Relaxed structures: Im-3m Li(100) on I4/m Ta4N5(001)

4 cells of Li(100) on 1 of Ta4N5(001), with [010] along [100]; the film is strained by −1.4% and −1.4% in the plane and +2.8% along its normal. The learned potential PET-MAD placed the film on the substrate, for up to three pairs of terminations. DFT then relaxed up to 6 Å on each side of the interface, with the rest of the substrate held and the rest of the film rigid, and the same atoms of each slab alone.

The interface (Li28N30Ta24), relaxed in r2SCAN+rVV10:
82
Lattice="6.8486 0 0 0 6.8486 0 0 0 35.84" pbc="T T F"
N 3.422 3.42 6.512
N 4.691 0.669 6.612
N 0.678 2.151 6.614
N 6.179 4.687 6.611
N 2.156 6.17 6.616
Ta 2.643 1.387 6.847
Ta 5.462 2.636 6.848
Ta 4.207 5.455 6.849
Ta 1.387 4.203 6.851
Ta 4.912 0.678 8.816
N 2.786 1.375 8.826
Ta 0.676 1.928 8.814
N 5.468 2.788 8.826
N 1.373 4.057 8.828
Ta 6.168 4.912 8.811
N 4.059 5.471 8.825
Ta 1.932 6.165 8.814
N 6.847 6.844 8.88
N 4.722 0.633 10.964
Ta 2.693 1.48 10.954
N 0.635 2.13 10.964
Ta 5.362 2.692 10.954
N 3.424 3.42 10.98
Ta 1.485 4.155 10.956
N 6.209 4.72 10.963
Ta 4.15 5.36 10.953
N 2.124 6.216 10.964
Ta 4.899 0.715 13.13
N 2.79 1.321 13.071
Ta 0.713 1.947 13.13
N 5.526 2.79 13.069
N 1.32 4.058 13.071
Ta 6.131 4.898 13.13
N 4.057 5.525 13.07
Ta 1.95 6.133 13.13
N 6.848 6.847 13.111
N 4.75 0.623 15.248
Ta 2.705 1.47 15.245
N 0.622 2.095 15.245
Ta 5.377 2.704 15.241
Ta 1.466 4.142 15.246
N 6.224 4.75 15.245
Ta 4.143 5.38 15.243
N 2.095 6.225 15.244
N 3.423 3.425 15.259
Ta 4.873 0.727 17.322
Ta 0.727 1.977 17.316
Ta 6.115 4.873 17.32
Ta 1.978 6.116 17.313
N 2.784 1.365 17.405
N 5.481 2.785 17.401
N 1.364 4.062 17.411
N 4.059 5.482 17.408
Li 3.422 3.422 17.463
N 0.002 6.848 17.463
Li 5.485 2.752 19.338
Li 2.738 1.359 19.355
Li 1.357 4.105 19.373
Li 4.09 5.488 19.36
Li 0.021 6.838 19.525
Li 4.673 0.794 21.268
Li 6.048 4.594 21.313
Li 0.719 2.195 21.391
Li 2.276 6.127 21.45
Li 3.381 3.377 21.971
Li 6.76 6.732 22.79
Li 1.616 1.579 24.171
Li 5.04 1.579 24.171
Li 1.616 5.003 24.171
Li 5.04 5.003 24.171
Li 3.327 3.295 25.901
Li 6.752 3.295 25.901
Li 3.327 6.72 25.901
Li 6.752 6.72 25.901
Li 1.616 1.59 27.639
Li 5.041 1.59 27.639
Li 1.616 5.014 27.639
Li 5.041 5.014 27.639
Li 3.328 3.305 29.534
Li 6.753 3.305 29.534
Li 3.328 6.729 29.534
Li 6.753 6.729 29.534

The strained slab of Im-3m Li(100) alone (Li28), relaxed in r2SCAN+rVV10:
28
Lattice="6.8486 0 0 0 6.8486 0 0 0 24" pbc="T T F"
Li 3.295 3.249 6.348
Li 6.72 3.249 6.348
Li 3.295 6.674 6.348
Li 6.72 6.674 6.348
Li 1.583 1.536 8.272
Li 5.008 1.536 8.272
Li 1.583 4.96 8.272
Li 5.008 4.96 8.272
Li 3.296 3.245 10.105
Li 6.72 3.245 10.105
Li 3.296 6.67 10.105
Li 6.72 6.67 10.105
Li 1.584 1.53 12
Li 5.008 1.53 12
Li 1.584 4.955 12
Li 5.008 4.955 12
Li 3.295 3.247 13.731
Li 6.72 3.247 13.731
Li 3.295 6.671 13.731
Li 6.72 6.671 13.731
Li 1.584 1.542 15.468
Li 5.009 1.542 15.468
Li 1.584 4.966 15.468
Li 5.009 4.966 15.468
Li 3.296 3.256 17.363
Li 6.721 3.256 17.363
Li 3.296 6.681 17.363
Li 6.721 6.681 17.363
